Relaxed structures from a DFT study of these cases:
- GaCl3 adsorbed on a full inhibitor layer of (dimethylamino)trimethylsilane (bound by SiMe3(NMe2) + H* → SiC3H9* + C2H7N; 2.7 per nm²) on amorphous Al2O3 with 7.2 OH per nm²
- the reaction O-H* + GaCl3 → O-GaCl2* + HCl at a full inhibitor layer of (dimethylamino)trimethylsilane (bound by SiMe3(NMe2) + H* → SiC3H9* + C2H7N; 2.7 per nm²) on amorphous Al2O3 with 7.2 OH per nm²
- the reaction O-[C3H9Si]* + GaCl3 → O-GaCl2* + [C3H9Si]Cl at a full inhibitor layer of (dimethylamino)trimethylsilane (bound by SiMe3(NMe2) + H* → SiC3H9* + C2H7N; 2.7 per nm²) on amorphous Al2O3 with 7.2 OH per nm²
- GaCl3 adsorbed on a full inhibitor layer of (dimethylamino)trimethylsilane (bound by SiMe3(NMe2) + H* → SiC3H9* + C2H7N; 2.7 per nm²), less one molecule per cell, on amorphous Al2O3 with 7.2 OH per nm²
- the reaction O-H* + GaCl3 → O-GaCl2* + HCl at a full inhibitor layer of (dimethylamino)trimethylsilane (bound by SiMe3(NMe2) + H* → SiC3H9* + C2H7N; 2.7 per nm²), less one molecule per cell, on amorphous Al2O3 with 7.2 OH per nm²
- the reaction O-[C3H9Si]* + GaCl3 → O-GaCl2* + [C3H9Si]Cl at a full inhibitor layer of (dimethylamino)trimethylsilane (bound by SiMe3(NMe2) + H* → SiC3H9* + C2H7N; 2.7 per nm²), less one molecule per cell, on amorphous Al2O3 with 7.2 OH per nm²

They can include metastable forms and reference structures, such as a clean host or a free molecule. Learned potentials proposed many of the starting structures, and made any amorphous part.

A slab (Al36C9Cl3GaH38O61Si3), relaxed in r2SCAN+rVV10 with the first 52 atoms held:
151
Lattice="10.3634 0 0 -0.0736 10.699 0 0 0 27.5" pbc="T T F"
H 0.559 4.656 6
H 9.607 0.713 6.199
H 5.632 10.403 6.731
O 0.467 5.129 6.829
O 9.748 10.666 6.761
H 9.216 6.821 7.071
O 5.081 10.394 7.52
H 5.85 3.325 7.611
H 1.074 0.032 7.696
O 8.667 6.339 7.703
O 9.895 2.857 7.856
O 7.309 9.059 7.923
O 7.394 1.112 8.008
O 5.21 2.731 8.013
O 2.407 3.369 8.13
Al 9.449 4.684 8.081
Al 1.776 5.05 8.104
O 2.843 6.349 8.106
Al 8.641 10.293 8.097
O 1.708 0.529 8.281
Al 1.059 2.227 8.485
Al 5.694 1.061 8.626
O 7.882 4.029 8.639
O 9.609 8.793 8.656
Al 8.473 2.212 8.85
Al 5.698 9.097 8.78
Al 8.071 7.672 8.858
O 3.776 9.044 9.201
Al 3.864 3.176 9.336
O 0.419 4.942 9.326
O 9.387 0.712 9.424
Al 3.141 7.388 9.432
O 4.031 1.361 9.509
O 6.329 7.542 9.528
Al 2.936 10.63 9.5
O 5.972 10.427 9.972
Al 6.879 4.149 10.114
O 0.801 2.328 10.245
O 5.134 4.168 10.174
Al 10.305 8.272 10.16
O 1.593 7.613 10.329
O 9.011 7.104 10.36
O 7.605 2.534 10.503
O 2.728 4.054 10.619
Al 0.226 0.58 10.739
O 4.096 6.629 10.674
Al 0.954 4.024 10.781
O 1.936 10.629 10.955
O 7.274 5.504 11.122
Al 5.875 6.843 11.183
O 9.971 9.604 11.252
Al 4.009 4.947 11.604
Al 5.873 10.117 11.64
Al 8.89 5.922 11.698
O 10.068 4.549 11.957
Al 7.998 1.809 12.092
Al 2.005 7.288 12.084
O 9.723 1.309 12.213
O 6.373 8.454 12.19
O 4.384 10.55 12.505
O 6.87 0.54 12.593
O 2.476 5.655 12.564
O 5.237 5.97 12.611
O 0.299 7.452 12.679
Al 2.551 10.399 12.699
O 4.484 3.602 12.807
Al 10.103 9.151 12.901
O 2.758 8.535 13.083
O 7.58 3.103 13.171
O 2.286 1.448 13.301
O 8.631 5.947 13.493
O 0.893 10.239 13.539
Al 0.368 1.224 13.732
Al 3.498 2.55 13.789
Al 6 3.343 13.818
Al 9.708 4.358 13.829
Al 7.089 8.527 13.864
Al 5.387 0.241 14.04
O 8.836 8.628 13.966
Al 2.259 5.406 14.297
Al 5.142 6.161 14.311
O 0.206 2.887 14.392
Al 9.97 7.06 14.437
O 5.042 1.912 14.499
O 0.557 5.523 14.546
H 1.615 3.347 14.838
O 2.576 3.718 14.798
O 6.5 7.162 14.777
O 6.639 9.986 14.81
O 6.022 4.735 14.927
O 3.506 6.554 14.868
O 3.869 10.017 14.901
O 9.429 0.836 14.977
Al 2.857 8.343 14.968
Al 7.638 5.643 15.082
O 1.019 8.03 15.21
O 8.615 4.169 15.304
Al 9.176 2.524 15.749
H 3.835 10.215 15.849
Al 8.043 10.656 15.752
O 8.856 6.767 15.898
H 0.909 8.093 16.171
O 7.54 1.609 16.255
H 8.558 7.586 16.329
O 3.051 8.471 16.729
O 8.468 9.541 16.995
H 7.091 1.779 17.093
H 1.021 4.828 17.165
H 2.739 5.293 17.163
H 5.89 9.93 17.184
H 1.848 1.873 17.311
O 9.936 2.709 17.298
H 6.134 7.199 17.322
H 3.588 2.248 17.431
H 4.747 6.108 17.395
H 4.567 0.195 17.711
C 1.875 5.073 17.799
H 10.132 7.081 17.782
C 5.23 6.956 17.887
C 5.106 10.017 17.938
C 2.663 2.096 18
H 1.013 8.354 17.968
Si 4.086 8.442 17.983
H 0.197 0.713 18.345
H 1.649 5.977 18.361
C 0.07 7.955 18.353
Si 9.156 9.306 18.482
H 2.806 1.251 18.675
Ga 9.053 3.34 18.675
Si 2.318 3.669 18.906
Cl 8.355 5.363 18.864
H 5.546 6.618 18.876
H 5.596 10.218 18.891
C 10.19 0.064 19.139
H 0.287 7.608 19.368
H 7.183 8.073 19.411
Cl 7.402 2.133 19.467
H 4.59 4.214 19.61
C 3.223 8.396 19.641
H 0.612 10.386 19.701
H 9.595 0.67 19.821
H 2.663 7.475 19.808
C 7.876 8.84 19.755
H 2.533 9.232 19.775
C 3.639 4.084 20.136
H 7.304 9.712 20.074
Cl 0.589 3.357 20.213
H 3.985 8.466 20.422
H 8.389 8.446 20.637
H 3.42 5.011 20.668
H 3.777 3.287 20.869

A slab (Al36C6Cl2GaH29O61Si2), relaxed in r2SCAN+rVV10 with the first 52 atoms held:
137
Lattice="10.3634 0 0 -0.0736 10.699 0 0 0 27.5" pbc="T T F"
H 0.559 4.656 6
H 9.607 0.713 6.199
H 5.632 10.403 6.731
O 0.467 5.129 6.829
O 9.748 10.666 6.761
H 9.216 6.821 7.071
O 5.081 10.394 7.52
H 5.85 3.325 7.611
H 1.074 0.032 7.696
O 8.667 6.339 7.703
O 9.895 2.857 7.856
O 7.309 9.059 7.923
O 7.394 1.112 8.008
O 5.21 2.731 8.013
O 2.407 3.369 8.13
Al 9.449 4.684 8.081
Al 1.776 5.05 8.104
O 2.843 6.349 8.106
Al 8.641 10.293 8.097
O 1.708 0.529 8.281
Al 1.059 2.227 8.485
Al 5.694 1.061 8.626
O 7.882 4.029 8.639
O 9.609 8.793 8.656
Al 8.473 2.212 8.85
Al 5.698 9.097 8.78
Al 8.071 7.672 8.858
O 3.776 9.044 9.201
Al 3.864 3.176 9.336
O 0.419 4.942 9.326
O 9.387 0.712 9.424
Al 3.141 7.388 9.432
O 4.031 1.361 9.509
O 6.329 7.542 9.528
Al 2.936 10.63 9.5
O 5.972 10.427 9.972
Al 6.879 4.149 10.114
O 0.801 2.328 10.245
O 5.134 4.168 10.174
Al 10.305 8.272 10.16
O 1.593 7.613 10.329
O 9.011 7.104 10.36
O 7.605 2.534 10.503
O 2.728 4.054 10.619
Al 0.226 0.58 10.739
O 4.096 6.629 10.674
Al 0.954 4.024 10.781
O 1.936 10.629 10.955
O 7.274 5.504 11.122
Al 5.875 6.843 11.183
O 9.971 9.604 11.252
Al 4.009 4.947 11.604
Al 5.887 10.134 11.644
Al 8.889 5.937 11.705
O 10.046 4.549 11.936
Al 8.022 1.824 12.097
Al 1.995 7.267 12.084
O 9.73 1.299 12.193
O 6.371 8.454 12.177
O 4.384 10.535 12.504
O 6.867 0.585 12.578
O 2.471 5.638 12.576
O 5.236 5.971 12.615
O 0.272 7.428 12.662
Al 2.552 10.378 12.693
O 4.512 3.594 12.809
Al 10.09 9.136 12.898
O 2.753 8.516 13.073
O 2.29 1.438 13.301
O 7.681 3.112 13.257
O 8.599 5.912 13.519
O 0.9 10.214 13.517
Al 0.381 1.196 13.699
Al 3.505 2.546 13.785
Al 6.032 3.318 13.826
Al 9.66 4.328 13.791
Al 7.064 8.495 13.852
O 8.811 8.606 13.948
Al 5.332 0.22 14.056
O 0.124 2.849 14.322
Al 2.239 5.402 14.322
Al 5.134 6.131 14.32
Al 9.96 7.037 14.432
O 5.048 1.904 14.495
O 0.527 5.486 14.504
O 2.588 3.711 14.807
O 6.484 7.147 14.793
O 6.59 9.957 14.764
O 9.428 0.739 14.914
H 1.672 3.336 14.948
O 6.058 4.714 14.92
O 3.502 6.542 14.866
O 3.827 10.021 14.903
Al 2.842 8.325 14.963
Al 7.619 5.673 15.144
O 1.005 7.994 15.185
O 8.708 4.233 15.459
Al 9.209 2.399 15.675
Al 8.006 10.604 15.671
O 8.871 6.791 15.922
H 3.759 10.201 15.855
O 7.553 1.598 16.149
H 0.948 7.98 16.155
H 8.607 7.607 16.394
O 2.983 8.481 16.709
O 8.377 9.505 16.935
H 7.089 1.861 16.95
O 10.031 2.702 17.162
H 5.841 7.166 17.235
Ga 9.663 4.436 17.326
H 0.599 0.458 17.412
H 5.601 10.066 17.45
Cl 1.033 5.684 17.672
H 4.559 6.029 17.706
H 1.107 9.52 17.792
C 5.063 6.962 17.976
Si 3.865 8.387 18.077
C 0.478 10.341 18.138
H 4.267 0.164 18.208
C 4.843 9.982 18.236
Cl 7.807 4.952 18.333
Si 9.071 9.84 18.415
H 8.646 1.525 18.801
H 5.569 6.797 18.929
H 9.483 7.469 19.015
H 0.987 0.028 19.063
H 7.198 0.548 19.162
C 8.286 0.588 19.233
H 5.373 10.005 19.191
H 2.081 7.408 19.524
C 8.942 8.307 19.457
H 7.904 7.995 19.589
C 2.83 8.195 19.617
H 2.317 9.117 19.893
H 8.539 0.609 20.297
H 3.488 7.925 20.448
H 9.367 8.483 20.449

A slab (Al36C6Cl3GaH30O61Si2), relaxed in r2SCAN+rVV10 with the first 52 atoms held:
139
Lattice="10.3634 0 0 -0.0736 10.699 0 0 0 27.5" pbc="T T F"
H 0.559 4.656 6
H 9.607 0.713 6.199
H 5.632 10.403 6.731
O 0.467 5.129 6.829
O 9.748 10.666 6.761
H 9.216 6.821 7.071
O 5.081 10.394 7.52
H 5.85 3.325 7.611
H 1.074 0.032 7.696
O 8.667 6.339 7.703
O 9.895 2.857 7.856
O 7.309 9.059 7.923
O 7.394 1.112 8.008
O 5.21 2.731 8.013
O 2.407 3.369 8.13
Al 9.449 4.684 8.081
Al 1.776 5.05 8.104
O 2.843 6.349 8.106
Al 8.641 10.293 8.097
O 1.708 0.529 8.281
Al 1.059 2.227 8.485
Al 5.694 1.061 8.626
O 7.882 4.029 8.639
O 9.609 8.793 8.656
Al 8.473 2.212 8.85
Al 5.698 9.097 8.78
Al 8.071 7.672 8.858
O 3.776 9.044 9.201
Al 3.864 3.176 9.336
O 0.419 4.942 9.326
O 9.387 0.712 9.424
Al 3.141 7.388 9.432
O 4.031 1.361 9.509
O 6.329 7.542 9.528
Al 2.936 10.63 9.5
O 5.972 10.427 9.972
Al 6.879 4.149 10.114
O 0.801 2.328 10.245
O 5.134 4.168 10.174
Al 10.305 8.272 10.16
O 1.593 7.613 10.329
O 9.011 7.104 10.36
O 7.605 2.534 10.503
O 2.728 4.054 10.619
Al 0.226 0.58 10.739
O 4.096 6.629 10.674
Al 0.954 4.024 10.781
O 1.936 10.629 10.955
O 7.274 5.504 11.122
Al 5.875 6.843 11.183
O 9.971 9.604 11.252
Al 4.009 4.947 11.604
Al 5.876 10.119 11.644
Al 8.89 5.93 11.706
O 10.07 4.562 11.954
Al 8.001 1.815 12.096
Al 1.995 7.274 12.078
O 9.724 1.308 12.205
O 6.379 8.458 12.195
O 4.384 10.527 12.538
O 6.87 0.546 12.59
O 2.475 5.645 12.557
O 5.231 5.97 12.613
O 0.294 7.447 12.672
Al 2.542 10.402 12.685
O 4.49 3.597 12.817
Al 10.108 9.145 12.896
O 2.752 8.533 13.068
O 7.589 3.112 13.174
O 2.307 1.431 13.309
O 8.639 5.948 13.512
O 0.889 10.245 13.537
Al 0.367 1.238 13.722
Al 3.509 2.542 13.806
Al 6.01 3.338 13.821
Al 9.718 4.377 13.832
Al 7.098 8.534 13.875
O 8.847 8.626 13.97
Al 5.385 0.222 14.057
O 0.237 2.914 14.34
Al 2.269 5.376 14.288
Al 5.158 6.153 14.316
O 5.054 1.894 14.508
O 0.578 5.563 14.546
Al 9.961 7.073 14.464
H 1.612 3.336 14.835
O 2.582 3.706 14.803
O 3.5 6.555 14.844
O 6.513 7.158 14.76
O 6.652 10.002 14.817
O 6.04 4.729 14.93
Al 2.872 8.319 14.917
O 9.433 0.875 14.963
O 3.888 9.9 14.989
Al 7.65 5.646 15.111
O 1.014 8.099 15.224
O 8.654 4.176 15.333
Al 8.054 10.687 15.746
Al 9.27 2.552 15.794
O 8.868 6.768 15.94
H 0.689 8.733 15.881
H 3.976 10.174 15.925
O 7.665 1.637 16.361
H 8.567 7.583 16.387
O 3.069 8.221 16.803
O 8.584 9.507 16.885
H 0.805 5.711 17.049
H 7.077 1.862 17.084
H 2.488 7.513 17.124
O 10.27 2.684 17.183
H 2.283 4.754 17.356
H 1.343 9.627 17.526
H 0.753 0.58 17.579
C 1.353 5.129 17.795
Cl 4.926 10.574 17.843
Cl 5.933 7.052 17.935
C 0.701 10.311 18.086
Ga 4.34 8.489 18.199
Si 0.283 3.698 18.402
H 8.505 4.954 18.392
Si 9.341 9.649 18.357
H 9.917 7.24 18.479
H 1.614 5.778 18.638
H 8.49 1.143 19.042
H 1.203 10.453 19.047
C 9.072 4.388 19.138
C 9.433 7.966 19.136
H 2.147 2.319 19.283
H 8.444 7.576 19.383
C 8.481 0.133 19.457
H 8.431 3.584 19.512
H 7.371 10.525 19.604
C 1.252 2.784 19.706
H 9.27 5.063 19.972
Cl 3.225 8.181 19.998
H 10.021 8.011 20.057
H 0.657 1.994 20.169
H 8.956 0.183 20.441
H 1.574 3.467 20.496

A slab (Al36C6Cl3GaH30O61Si2), relaxed in r2SCAN+rVV10 with the first 52 atoms held:
139
Lattice="10.3634 0 0 -0.0736 10.699 0 0 0 27.5" pbc="T T F"
H 0.559 4.656 6
H 9.607 0.713 6.199
H 5.632 10.403 6.731
O 0.467 5.129 6.829
O 9.748 10.666 6.761
H 9.216 6.821 7.071
O 5.081 10.394 7.52
H 5.85 3.325 7.611
H 1.074 0.032 7.696
O 8.667 6.339 7.703
O 9.895 2.857 7.856
O 7.309 9.059 7.923
O 7.394 1.112 8.008
O 5.21 2.731 8.013
O 2.407 3.369 8.13
Al 9.449 4.684 8.081
Al 1.776 5.05 8.104
O 2.843 6.349 8.106
Al 8.641 10.293 8.097
O 1.708 0.529 8.281
Al 1.059 2.227 8.485
Al 5.694 1.061 8.626
O 7.882 4.029 8.639
O 9.609 8.793 8.656
Al 8.473 2.212 8.85
Al 5.698 9.097 8.78
Al 8.071 7.672 8.858
O 3.776 9.044 9.201
Al 3.864 3.176 9.336
O 0.419 4.942 9.326
O 9.387 0.712 9.424
Al 3.141 7.388 9.432
O 4.031 1.361 9.509
O 6.329 7.542 9.528
Al 2.936 10.63 9.5
O 5.972 10.427 9.972
Al 6.879 4.149 10.114
O 0.801 2.328 10.245
O 5.134 4.168 10.174
Al 10.305 8.272 10.16
O 1.593 7.613 10.329
O 9.011 7.104 10.36
O 7.605 2.534 10.503
O 2.728 4.054 10.619
Al 0.226 0.58 10.739
O 4.096 6.629 10.674
Al 0.954 4.024 10.781
O 1.936 10.629 10.955
O 7.274 5.504 11.122
Al 5.875 6.843 11.183
O 9.971 9.604 11.252
Al 4.009 4.947 11.604
Al 5.881 10.11 11.636
Al 8.891 5.927 11.706
O 10.073 4.559 11.959
Al 8.001 1.817 12.095
Al 1.996 7.276 12.078
O 9.723 1.307 12.209
O 6.381 8.452 12.2
O 4.381 10.539 12.491
O 6.862 0.553 12.579
O 2.483 5.653 12.57
O 5.235 5.978 12.618
O 0.295 7.448 12.679
Al 2.546 10.407 12.689
O 4.48 3.611 12.82
Al 10.101 9.146 12.9
O 2.762 8.53 13.059
O 7.582 3.118 13.168
O 2.298 1.442 13.299
O 8.636 5.945 13.509
O 0.891 10.24 13.534
Al 0.361 1.225 13.736
Al 3.499 2.549 13.803
Al 6.003 3.347 13.817
Al 9.717 4.363 13.838
Al 7.087 8.531 13.886
Al 5.382 0.245 14.007
O 8.84 8.624 13.976
Al 2.268 5.387 14.301
Al 5.154 6.16 14.318
O 0.22 2.895 14.365
O 5.051 1.905 14.488
O 0.574 5.549 14.55
Al 9.98 7.071 14.47
O 2.581 3.712 14.812
O 6.503 7.163 14.803
O 6.614 10.008 14.791
H 1.62 3.338 14.865
O 6.036 4.736 14.933
O 3.502 6.563 14.876
Al 2.87 8.344 14.907
O 3.842 9.97 14.906
O 9.402 0.85 14.962
Al 7.659 5.641 15.094
O 1.037 8.082 15.229
O 8.642 4.168 15.333
Al 8.016 10.672 15.74
Al 9.246 2.533 15.799
H 3.922 10.319 15.816
O 8.871 6.766 15.936
H 0.761 8.681 15.947
H 8.567 7.621 16.306
O 7.631 1.621 16.357
O 3.235 8.316 16.771
O 8.369 9.417 16.867
H 7.073 1.847 17.103
H 0.866 5.63 17.123
H 3.161 7.428 17.145
O 10.192 2.665 17.218
Cl 1.093 10.518 17.319
H 2.308 4.622 17.42
Cl 4.561 0.428 17.744
H 5.794 8.367 17.809
C 1.39 5.021 17.866
Ga 2.91 9.64 18.099
H 6.808 6.975 18.208
Si 0.28 3.615 18.452
H 8.579 4.98 18.524
H 9.834 7.332 18.523
C 6.552 7.998 18.504
Si 8.075 9.087 18.463
H 1.669 5.664 18.707
H 6.968 0.468 19.191
H 8.733 0.678 19.155
C 9.117 4.356 19.245
C 9.505 8.137 19.186
H 2.161 2.228 19.264
H -0.003 8.78 19.391
C 7.85 10.683 19.403
H 6.104 7.944 19.498
H 8.437 3.57 19.588
C 1.232 2.604 19.7
H 0.653 1.74 20.037
Cl 2.928 8.686 19.997
H 9.358 4.984 20.105
H 9.204 7.675 20.13
H 7.887 10.503 20.48
H 1.492 3.198 20.58

A slab (Al36C6Cl3GaH30O61Si2), relaxed in r2SCAN+rVV10 with the first 52 atoms held:
139
Lattice="10.3634 0 0 -0.0736 10.699 0 0 0 27.5" pbc="T T F"
H 0.559 4.656 6
H 9.607 0.713 6.199
H 5.632 10.403 6.731
O 0.467 5.129 6.829
O 9.748 10.666 6.761
H 9.216 6.821 7.071
O 5.081 10.394 7.52
H 5.85 3.325 7.611
H 1.074 0.032 7.696
O 8.667 6.339 7.703
O 9.895 2.857 7.856
O 7.309 9.059 7.923
O 7.394 1.112 8.008
O 5.21 2.731 8.013
O 2.407 3.369 8.13
Al 9.449 4.684 8.081
Al 1.776 5.05 8.104
O 2.843 6.349 8.106
Al 8.641 10.293 8.097
O 1.708 0.529 8.281
Al 1.059 2.227 8.485
Al 5.694 1.061 8.626
O 7.882 4.029 8.639
O 9.609 8.793 8.656
Al 8.473 2.212 8.85
Al 5.698 9.097 8.78
Al 8.071 7.672 8.858
O 3.776 9.044 9.201
Al 3.864 3.176 9.336
O 0.419 4.942 9.326
O 9.387 0.712 9.424
Al 3.141 7.388 9.432
O 4.031 1.361 9.509
O 6.329 7.542 9.528
Al 2.936 10.63 9.5
O 5.972 10.427 9.972
Al 6.879 4.149 10.114
O 0.801 2.328 10.245
O 5.134 4.168 10.174
Al 10.305 8.272 10.16
O 1.593 7.613 10.329
O 9.011 7.104 10.36
O 7.605 2.534 10.503
O 2.728 4.054 10.619
Al 0.226 0.58 10.739
O 4.096 6.629 10.674
Al 0.954 4.024 10.781
O 1.936 10.629 10.955
O 7.274 5.504 11.122
Al 5.875 6.843 11.183
O 9.971 9.604 11.252
Al 4.009 4.947 11.604
Al 5.898 10.106 11.641
Al 8.894 5.922 11.713
O 10.068 4.544 11.952
Al 8.018 1.826 12.095
Al 1.993 7.277 12.075
O 9.731 1.292 12.218
O 6.391 8.45 12.219
O 4.392 10.539 12.502
O 6.868 0.565 12.589
O 2.478 5.652 12.562
O 5.229 5.975 12.617
O 0.308 7.474 12.675
Al 2.555 10.392 12.683
O 4.504 3.577 12.787
Al 10.079 9.142 12.885
O 2.782 8.534 13.044
O 7.652 3.115 13.207
O 2.296 1.422 13.325
O 8.669 5.989 13.488
O 0.878 10.225 13.563
Al 0.369 1.25 13.735
Al 3.519 2.539 13.791
Al 6.035 3.346 13.797
Al 9.601 4.409 13.871
Al 7.092 8.464 13.919
Al 5.409 0.234 14.005
O 8.845 8.658 14.008
Al 2.25 5.378 14.286
Al 5.192 6.121 14.324
O 0.173 2.926 14.368
O 5.068 1.89 14.49
Al 9.925 7.044 14.453
O 0.569 5.563 14.582
H 1.593 3.34 14.804
O 2.564 3.696 14.772
O 6.638 9.992 14.809
O 6.004 4.679 14.924
O 3.508 6.536 14.867
O 6.473 7.159 14.878
Al 2.912 8.288 14.884
O 3.869 9.916 14.929
O 9.484 0.837 15.017
H 0.782 9.096 15.082
O 1.06 8.172 15.227
O 8.639 4.19 15.448
Al 7.506 5.588 15.672
Al 8.035 10.693 15.698
Al 9.284 2.551 15.824
H 3.955 10.221 15.85
O 8.916 6.801 15.973
O 7.652 1.634 16.32
H 8.623 7.622 16.397
O 3.247 8.231 16.796
H 6.934 1.975 16.858
O 8.487 9.545 16.925
H 0.821 5.523 17.146
H 3.491 7.338 17.078
O 10.253 2.522 17.26
H 2.328 4.592 17.325
H 0.834 8.904 17.538
H 0.917 0.086 17.644
Cl 6.585 5.67 17.671
Cl 4.116 0.444 17.808
C 1.422 4.927 17.84
C 0.754 9.818 18.14
Ga 2.891 9.353 18.237
Si 9.155 9.546 18.395
Si 0.425 3.468 18.479
H 9.571 7.122 18.601
H 1.729 5.565 18.676
H 8.793 1.196 18.946
H 8.676 4.716 18.927
H 2.396 2.058 19.085
C 9.083 7.89 19.205
H 0.949 9.788 19.215
H 8.051 7.565 19.348
C 8.622 0.241 19.445
C 9.384 4.128 19.514
H 7.547 0.126 19.614
C 1.519 2.447 19.604
H 0.968 1.605 20.032
H 8.821 3.325 19.997
Cl 3.228 8.328 20.072
H 9.573 7.915 20.183
H 9.774 4.771 20.308
H 9.11 0.266 20.421
H 1.877 3.054 20.439

A slab (Al36C6H30O61Si2), relaxed in r2SCAN+rVV10 with the first 52 atoms held:
135
Lattice="10.3634 0 0 -0.0736 10.699 0 0 0 27.5" pbc="T T F"
H 0.559 4.656 6
H 9.607 0.713 6.199
H 5.632 10.403 6.731
O 0.467 5.129 6.829
O 9.748 10.666 6.761
H 9.216 6.821 7.071
O 5.081 10.394 7.52
H 5.85 3.325 7.611
H 1.074 0.032 7.696
O 8.667 6.339 7.703
O 9.895 2.857 7.856
O 7.309 9.059 7.923
O 7.394 1.112 8.008
O 5.21 2.731 8.013
O 2.407 3.369 8.13
Al 9.449 4.684 8.081
Al 1.776 5.05 8.104
O 2.843 6.349 8.106
Al 8.641 10.293 8.097
O 1.708 0.529 8.281
Al 1.059 2.227 8.485
Al 5.694 1.061 8.626
O 7.882 4.029 8.639
O 9.609 8.793 8.656
Al 8.473 2.212 8.85
Al 5.698 9.097 8.78
Al 8.071 7.672 8.858
O 3.776 9.044 9.201
Al 3.864 3.176 9.336
O 0.419 4.942 9.326
O 9.387 0.712 9.424
Al 3.141 7.388 9.432
O 4.031 1.361 9.509
O 6.329 7.542 9.528
Al 2.936 10.63 9.5
O 5.972 10.427 9.972
Al 6.879 4.149 10.114
O 0.801 2.328 10.245
O 5.134 4.168 10.174
Al 10.305 8.272 10.16
O 1.593 7.613 10.329
O 9.011 7.104 10.36
O 7.605 2.534 10.503
O 2.728 4.054 10.619
Al 0.226 0.58 10.739
O 4.096 6.629 10.674
Al 0.954 4.024 10.781
O 1.936 10.629 10.955
O 7.274 5.504 11.122
Al 5.875 6.843 11.183
O 9.971 9.604 11.252
Al 4.009 4.947 11.604
Al 5.878 10.122 11.641
Al 8.893 5.927 11.702
O 10.065 4.55 11.953
Al 8.006 1.817 12.091
Al 1.994 7.276 12.081
O 9.727 1.312 12.204
O 6.37 8.455 12.197
O 4.379 10.546 12.5
O 6.869 0.558 12.579
O 2.479 5.65 12.568
O 5.236 5.975 12.62
O 0.28 7.435 12.668
Al 2.546 10.395 12.687
O 4.495 3.599 12.803
Al 10.098 9.138 12.902
O 2.746 8.53 13.072
O 7.607 3.121 13.176
O 2.299 1.438 13.298
O 8.624 5.928 13.508
O 0.889 10.236 13.526
Al 0.375 1.222 13.717
Al 3.507 2.546 13.789
Al 6.013 3.341 13.807
Al 9.699 4.342 13.824
Al 7.072 8.522 13.878
Al 5.358 0.234 14.039
O 8.823 8.612 13.963
Al 2.26 5.394 14.303
Al 5.143 6.158 14.324
O 0.22 2.886 14.362
Al 9.958 7.045 14.448
O 5.058 1.913 14.497
O 0.557 5.521 14.535
H 1.622 3.336 14.834
O 2.582 3.709 14.793
O 6.502 7.154 14.805
O 6.624 10.004 14.79
O 6.036 4.726 14.928
O 3.498 6.552 14.88
Al 2.851 8.343 14.947
O 3.892 9.996 14.909
O 9.429 0.837 14.952
Al 7.652 5.624 15.091
O 0.988 8.044 15.188
O 8.65 4.155 15.352
Al 8.037 10.662 15.701
Al 9.268 2.515 15.782
O 8.86 6.751 15.94
H 3.913 10.071 15.88
H 0.816 8.378 16.078
O 7.642 1.61 16.327
H 8.538 7.604 16.291
O 3.059 8.601 16.693
O 8.407 9.442 16.858
H 0.958 5.513 17.046
H 7.091 1.864 17.068
O 10.215 2.563 17.22
H 2.924 7.877 17.305
H 2.37 4.49 17.391
C 1.454 4.911 17.813
H 8.651 4.998 18.312
H 0.054 7.636 18.304
Si 0.287 3.57 18.417
Si 8.555 9.245 18.485
H 0.676 9.29 18.476
H 1.735 5.573 18.638
H 7.432 7.031 18.563
H 6.266 8.345 18.757
C 10.271 8.591 18.819
H 8.978 0.958 18.907
C 7.269 8.006 19.03
C 9.129 4.419 19.107
C 8.347 0.18 19.343
H 7.302 0.494 19.259
H 2.013 2.06 19.346
H 8.402 3.697 19.49
C 1.149 2.589 19.755
H 9.369 5.111 19.918
H 0.076 8.41 19.883
H 7.289 7.851 20.111
H 0.486 1.843 20.198
H 8.577 0.114 20.41
H 1.506 3.237 20.559
